Crystal record: Y3GaN (Pm-3m)

Y3GaN was built from Sc3GaN (Pm-3m; itself a constructed crystal) by replacing Sc by Y.

r2SCAN: meta-GGA DFT (our DFT code), gave the structure
PBEsol: plane-wave DFT (our DFT code), relaxed for itself

Computing times, on virtual CPUs of a shared AMD EPYC server
Method | k-points | One run
r2SCAN (our DFT code) | 9×9×9 | 26 s on 1 CPU
PBEsol (our DFT code) | 9×9×9 | 11 s on 1 CPU
SCAN (GPAW) | 9×9×9 | not given
HSE06 (our DFT code) | 7×7×7 | 45 s on 4 CPUs
One run is the wall time to compute the 5-atom cell from scratch, at fixed geometry with those k-points, plus any analysis of its bands, orbitals and charges, which differs between methods.

The plasma energy is the unscreened one, from the bands' slopes on the Fermi surface, which was sampled on a fine grid of its own, and not on the k-mesh. It is not the plasmon's energy, which is shifted by transitions between bands. Among metals that have been measured, Drude fits to optical data mostly come within 10% of such values for simple and noble metals. They are up to about 40% lower for transition metals and their compounds, and lower still for strongly correlated ones. The resistivity is only the part that phonons cause in a perfect, ordered crystal, by the Boltzmann equation with harmonic phonons and no thermal expansion. In tests, half of 74 compounds measured 1.1 to 2 times r2SCAN's value, or 1.2 to 2.1 times PBEsol's, in part from their defects. A quarter measured more, carbides often several times as much, and a few about a third less than was computed.

Property | Method and value
Formation energy (eV/atom) | r2SCAN gives −1.148, PBEsol gives −1.085
Volume per atom (Å³) | r2SCAN gives 21.25, PBEsol gives 20.67
Resistivity from phonons at 300 K (mean over directions), in μΩ cm | r2SCAN gives 27.1, PBEsol gives 25.1
Drude plasma energy (mean over directions), in eV | r2SCAN gives 3.26, PBEsol gives 3.26

It has no band gap in r2SCAN, and the states at the Fermi level are mainly Y d. It has none in HSE06 either.

At 0 K, r2SCAN finds no imaginary vibration in a supercell of 135 atoms, though the machine-learned potential SevenNet-0 finds it unstable, with imaginary vibration in a supercell of 40 atoms (down to 38i cm⁻¹).

data_Y3GaN
_symmetry_space_group_name_H-M 'Pm-3m'
_symmetry_Int_Tables_number 221
_cell_length_a 4.737
_cell_length_b 4.737
_cell_length_c 4.737
_cell_angle_alpha 90
_cell_angle_beta 90
_cell_angle_gamma 90
loop_
_atom_site_label
_atom_site_fract_x
_atom_site_fract_y
_atom_site_fract_z
N1 0.5 0.5 0.5
Y1 0 0.5 0.5
Ga1 0 0 0